Relaxed structures from a DFT study of these cases:
- the reaction Cu* + Cl* + CH3COOH(g) → Cu(CH3COO)* + HCl(g) at a top Cu atom (originally bonded to 3 Cl) on CuCl(110)
- the reaction Cu(CH3COO)* → Cu vacancy + Cu(CH3COO)(g) at a top Cu atom (originally bonded to 3 Cl) on CuCl(110)
- the reaction Cu* + Cl* → Cu vacancy + CuCl(g) at a top Cu atom (originally bonded to 3 Cl) on CuCl(110)
- the reaction Cu* + Cl* + CH3COOH(g) → Cu vacancy + Cu(CH3COO)(g) + HCl(g) at a top Cu atom (originally bonded to 3 Cl) on CuCl(110)
- the vacancy left by removing a top Cu atom (originally bonded to 3 Cl) and 1 Cl on CuCl(110)
- the etch reaction CuCl(s) + CH3COOH(g) → Cu(CH3COO)(g) + HCl(g) of bulk CuCl (F-43m)
- a top Cu atom (originally bonded to 3 Cl) carrying 1 CH3COO (the surface has 1 Cl fewer) on CuCl(110)

They can include metastable forms and reference structures, such as a clean host or a free molecule. Learned potentials proposed many of the starting structures, and made any amorphous part.

A slab (C2Cl39Cu40H3O2), relaxed in r2SCAN+rVV10 with the first 32 atoms held:
86
Lattice="13.0353 0 0 -4.3451 12.2898 0 0 0 27.5" pbc="T T F"
Cl 12.092 0.632 6
Cl 7.573 3.756 6.148
Cl -0.889 9.803 6.06
Cl 0.627 3.82 6.333
Cl 3.107 6.953 6.313
Cl 5.099 0.715 6.448
Cl 9.608 7.147 6.45
Cl 5.309 10.296 6.463
Cu 8.016 5.711 7.099
Cu 1.366 5.764 7.077
Cu 10.294 0.225 7.222
Cu 11.758 2.483 7.181
Cu 5.871 2.699 7.224
Cu 3.611 8.974 7.188
Cu -2.691 9.455 7.328
Cu -1.094 11.67 7.266
Cu 2.145 3.43 7.918
Cu 6.045 8.844 7.964
Cu 6.531 0.424 8.143
Cu -1.965 7.074 8.071
Cl 1.945 0.923 8.221
Cl 4.275 4.064 8.2
Cu 4.342 6.754 8.201
Cu 12.612 0.35 8.257
Cu 8.169 3.28 8.26
Cl 10.572 4.003 8.264
Cu -0.366 9.421 8.283
Cl 8.449 10.142 8.255
Cl 1.986 10.181 8.281
Cl 8.697 0.835 8.622
Cl 6.624 6.789 8.587
Cl 0.17 7.002 8.607
Cu 11.737 2.783 9.727
Cu 5.558 2.958 9.744
Cu 3.298 9.036 9.736
Cu -1.323 12.052 9.819
Cu -3.192 9.392 9.873
Cl 0.92 3.738 10.026
Cl 5.437 9.913 10.136
Cl 5.285 0.699 10.161
Cl 9.894 6.989 10.179
Cl 3.256 6.822 10.278
Cl 11.872 0.652 10.389
Cl 7.6 3.802 10.385
Cl -1.008 9.899 10.422
Cu 1.115 5.922 10.707
Cu 5.305 12.108 10.711
Cu 8.025 5.997 11.004
Cl 2.258 0.793 11.904
Cl 4.284 3.702 11.855
Cl 2.298 9.964 11.938
Cl 8.676 9.999 11.967
Cu 1.831 3.576 12.064
Cl 10.84 3.895 12.083
Cu 6.124 0.053 12.164
Cl 6.395 7.014 12.192
Cu 6.322 9.483 12.187
Cl 8.432 0.857 12.288
Cu 10.453 6.279 12.293
Cl -0.106 7.035 12.259
Cu 4.021 5.875 12.36
Cu 0.182 0.365 12.483
Cu 0.198 9.52 12.571
Cu 8.73 4.091 12.742
Cu 5.658 2.396 13.092
Cu 1.597 5.861 13.242
Cu 5.38 11.616 13.236
Cu -0.601 11.947 13.198
Cu -0.571 2.721 13.296
Cu 9.79 8.607 13.267
Cu 3.984 9.354 13.26
Cu 8.253 6.549 13.484
O 7.088 3.763 13.715
Cl 11.662 0.727 13.983
Cl 3.297 7.155 14.034
Cl -1.373 9.992 14.051
Cl 1.171 3.816 14.184
Cl 5.484 0.549 14.31
Cl 5.814 9.8 14.435
Cl 10.251 6.852 14.524
C 6.72 4.523 14.712
H 4.662 4.024 14.958
O 7.258 5.606 14.963
C 5.579 4.037 15.556
H 5.76 3.018 15.899
H 5.436 4.705 16.4

A slab (C2Cl39Cu40H3O2), relaxed in r2SCAN+rVV10 with the first 32 atoms held:
86
Lattice="13.0353 0 0 -4.3451 12.2898 0 0 0 27.5" pbc="T T F"
Cl 12.092 0.632 6
Cl 7.573 3.756 6.148
Cl -0.889 9.803 6.06
Cl 0.627 3.82 6.333
Cl 3.107 6.953 6.313
Cl 5.099 0.715 6.448
Cl 9.608 7.147 6.45
Cl 5.309 10.296 6.463
Cu 8.016 5.711 7.099
Cu 1.366 5.764 7.077
Cu 10.294 0.225 7.222
Cu 11.758 2.483 7.181
Cu 5.871 2.699 7.224
Cu 3.611 8.974 7.188
Cu -2.691 9.455 7.328
Cu -1.094 11.67 7.266
Cu 2.145 3.43 7.918
Cu 6.045 8.844 7.964
Cu 6.531 0.424 8.143
Cu -1.965 7.074 8.071
Cl 1.945 0.923 8.221
Cl 4.275 4.064 8.2
Cu 4.342 6.754 8.201
Cu 12.612 0.35 8.257
Cu 8.169 3.28 8.26
Cl 10.572 4.003 8.264
Cu -0.366 9.421 8.283
Cl 8.449 10.142 8.255
Cl 1.986 10.181 8.281
Cl 8.697 0.835 8.622
Cl 6.624 6.789 8.587
Cl 0.17 7.002 8.607
Cu 11.772 2.804 9.727
Cu 5.591 2.971 9.723
Cu 3.303 9.05 9.739
Cu -1.28 12.118 9.841
Cu -3.229 9.319 9.869
Cl 0.938 3.735 10.054
Cl 5.438 9.922 10.138
Cl 5.298 0.709 10.169
Cl 9.885 6.961 10.176
Cl 3.266 6.832 10.277
Cl 11.863 0.659 10.387
Cl 7.627 3.791 10.392
Cl -1.051 9.927 10.398
Cu 1.133 5.926 10.689
Cu 5.301 12.119 10.72
Cu 8.008 5.991 11.015
Cl 2.222 0.812 11.908
Cl 4.413 3.675 11.875
Cl 2.259 9.947 11.926
Cu 2.102 3.688 12.026
Cl 8.657 9.979 11.967
Cl 10.83 3.88 12.072
Cu 6.099 0.017 12.174
Cl -0.142 7.033 12.223
Cl 6.38 7.003 12.196
Cu 6.292 9.456 12.192
Cl 8.415 0.835 12.308
Cu 10.437 6.275 12.302
Cu 3.942 5.815 12.353
Cu 0.153 0.267 12.469
Cu 0.131 9.489 12.513
Cu 8.742 4.116 12.762
Cu 5.8 2.353 13.183
Cu 1.535 5.857 13.247
Cu 5.359 11.582 13.245
Cu -0.674 11.918 13.169
Cu -0.706 2.613 13.32
Cu 9.789 8.609 13.28
Cu 3.938 9.339 13.252
Cu 8.235 6.574 13.492
O 7.121 3.781 13.76
Cl 11.652 0.614 14.012
Cl 1.063 3.774 14.044
Cl 3.251 7.129 14.017
Cl -1.387 9.965 14.059
Cl 5.419 0.493 14.305
Cl 5.764 9.747 14.437
Cl 10.238 6.837 14.53
C 6.726 4.545 14.748
H 4.672 4.043 14.997
O 7.233 5.645 14.984
C 5.594 4.037 15.589
H 5.775 3.009 15.905
H 5.456 4.685 16.451

A slab (C2Cl39Cu40H3O2), relaxed in r2SCAN+rVV10 with the first 32 atoms held:
86
Lattice="13.0353 0 0 -4.3451 12.2898 0 0 0 27.5" pbc="T T F"
Cl 12.092 0.632 6
Cl 7.573 3.756 6.148
Cl -0.889 9.803 6.06
Cl 0.627 3.82 6.333
Cl 3.107 6.953 6.313
Cl 5.099 0.715 6.448
Cl 9.608 7.147 6.45
Cl 5.309 10.296 6.463
Cu 8.016 5.711 7.099
Cu 1.366 5.764 7.077
Cu 10.294 0.225 7.222
Cu 11.758 2.483 7.181
Cu 5.871 2.699 7.224
Cu 3.611 8.974 7.188
Cu -2.691 9.455 7.328
Cu -1.094 11.67 7.266
Cu 2.145 3.43 7.918
Cu 6.045 8.844 7.964
Cu 6.531 0.424 8.143
Cu -1.965 7.074 8.071
Cl 1.945 0.923 8.221
Cl 4.275 4.064 8.2
Cu 4.342 6.754 8.201
Cu 12.612 0.35 8.257
Cu 8.169 3.28 8.26
Cl 10.572 4.003 8.264
Cu -0.366 9.421 8.283
Cl 8.449 10.142 8.255
Cl 1.986 10.181 8.281
Cl 8.697 0.835 8.622
Cl 6.624 6.789 8.587
Cl 0.17 7.002 8.607
Cu 5.638 2.976 9.715
Cu 11.702 2.86 9.818
Cu 3.281 9.058 9.775
Cu -1.243 12.073 9.794
Cu -3.281 9.316 9.914
Cl 0.99 3.692 10.016
Cl 9.857 6.948 10.136
Cl 5.391 9.973 10.14
Cl 5.304 0.697 10.172
Cl 3.256 6.817 10.27
Cl 11.909 0.67 10.394
Cl 7.645 3.854 10.411
Cl -1.075 9.897 10.393
Cu 1.152 5.846 10.715
Cu 7.786 6.184 10.705
Cu 5.384 12.197 10.714
Cl 4.364 3.557 11.838
Cl 2.252 0.755 11.908
Cl 10.91 3.86 11.928
Cl 2.238 9.954 11.899
Cl 8.615 9.923 11.969
Cu 1.963 3.364 12.05
Cu 10.544 6.198 12.164
Cl -0.1 6.981 12.247
Cl 6.331 7.053 12.202
Cu 6.284 9.555 12.199
Cu 5.941 0.103 12.251
Cl 8.35 0.805 12.301
Cu 3.629 5.612 12.279
Cu 0.152 0.741 12.5
Cu 0.154 9.518 12.538
Cu 7.773 2.865 12.783
Cu -0.367 3.307 13.109
Cu 1.226 5.476 13.247
Cu 8.226 6.352 13.183
Cu 9.705 8.436 13.19
Cu 3.658 8.891 13.292
Cu -0.715 11.861 13.264
Cu 5.807 11.906 13.265
Cu 5.342 2.244 13.461
O 7.46 4.444 13.804
Cl 11.708 1.016 14.048
Cl 3.105 6.85 14.041
Cl -1.469 9.828 13.999
Cl 5.382 9.941 14.242
Cl 1.445 3.521 14.34
Cl 5.431 0.236 14.448
Cl 10.076 6.598 14.401
C 6.538 4.494 14.719
O 5.662 3.627 14.851
H 6.117 6.538 15.099
C 6.546 5.684 15.632
H 7.562 5.945 15.924
H 5.931 5.486 16.505

A slab (C2Cl39Cu40H3O2), relaxed in r2SCAN+rVV10 with the first 32 atoms held:
86
Lattice="13.0353 0 0 -4.3451 12.2898 0 0 0 27.5" pbc="T T F"
Cl 12.092 0.632 6
Cl 7.573 3.756 6.148
Cl -0.889 9.803 6.06
Cl 0.627 3.82 6.333
Cl 3.107 6.953 6.313
Cl 5.099 0.715 6.448
Cl 9.608 7.147 6.45
Cl 5.309 10.296 6.463
Cu 8.016 5.711 7.099
Cu 1.366 5.764 7.077
Cu 10.294 0.225 7.222
Cu 11.758 2.483 7.181
Cu 5.871 2.699 7.224
Cu 3.611 8.974 7.188
Cu -2.691 9.455 7.328
Cu -1.094 11.67 7.266
Cu 2.145 3.43 7.918
Cu 6.045 8.844 7.964
Cu 6.531 0.424 8.143
Cu -1.965 7.074 8.071
Cl 1.945 0.923 8.221
Cl 4.275 4.064 8.2
Cu 4.342 6.754 8.201
Cu 12.612 0.35 8.257
Cu 8.169 3.28 8.26
Cl 10.572 4.003 8.264
Cu -0.366 9.421 8.283
Cl 8.449 10.142 8.255
Cl 1.986 10.181 8.281
Cl 8.697 0.835 8.622
Cl 6.624 6.789 8.587
Cl 0.17 7.002 8.607
Cu 11.75 2.778 9.726
Cu 5.532 2.912 9.742
Cu 3.267 8.966 9.703
Cu 3.269 0.032 9.846
Cu -3.238 9.322 9.872
Cl 0.919 3.72 10.026
Cl 5.436 0.704 10.247
Cl 9.886 6.984 10.18
Cl 5.397 9.91 10.15
Cl 3.255 6.778 10.27
Cl 11.826 0.634 10.371
Cl 7.571 3.869 10.355
Cl -1.093 10.024 10.362
Cu 1.116 5.893 10.7
Cu 5.086 12.049 10.743
Cu 7.98 6.06 10.999
Cl 2.229 0.876 11.904
Cl 4.289 3.751 11.853
Cl 2.127 9.776 11.853
Cl 10.893 3.931 12.044
Cl 8.635 9.997 11.973
Cu 1.903 3.563 12.061
Cl -0.149 6.989 12.238
Cl 6.358 7.052 12.215
Cu 6.283 9.524 12.215
Cl 8.727 1.217 12.312
Cu 10.425 6.306 12.312
Cu 0.128 0.343 12.364
Cu 4.04 5.911 12.403
Cu -0.1 9.362 12.433
Cu 2.954 11.786 12.384
Cu 8.775 4.168 12.676
Cu 5.789 2.411 12.925
Cu -0.735 11.867 13.132
Cu 1.616 5.848 13.234
Cu 3.861 9.483 13.233
Cu -0.64 2.674 13.289
Cu 9.766 8.631 13.293
Cu 5.393 11.717 13.257
Cu 8.219 6.575 13.499
O 7.132 3.779 13.631
Cl 5.588 0.406 13.804
Cl 11.738 0.659 14.03
Cl 3.248 7.208 14.03
Cl 1.099 3.819 14.144
Cl -1.427 9.993 14.11
Cl 5.69 9.842 14.432
Cl 10.217 6.855 14.54
C 6.73 4.482 14.657
H 4.665 4.089 14.933
O 7.219 5.58 14.948
C 5.605 3.918 15.47
H 5.717 2.843 15.609
H 5.547 4.429 16.428
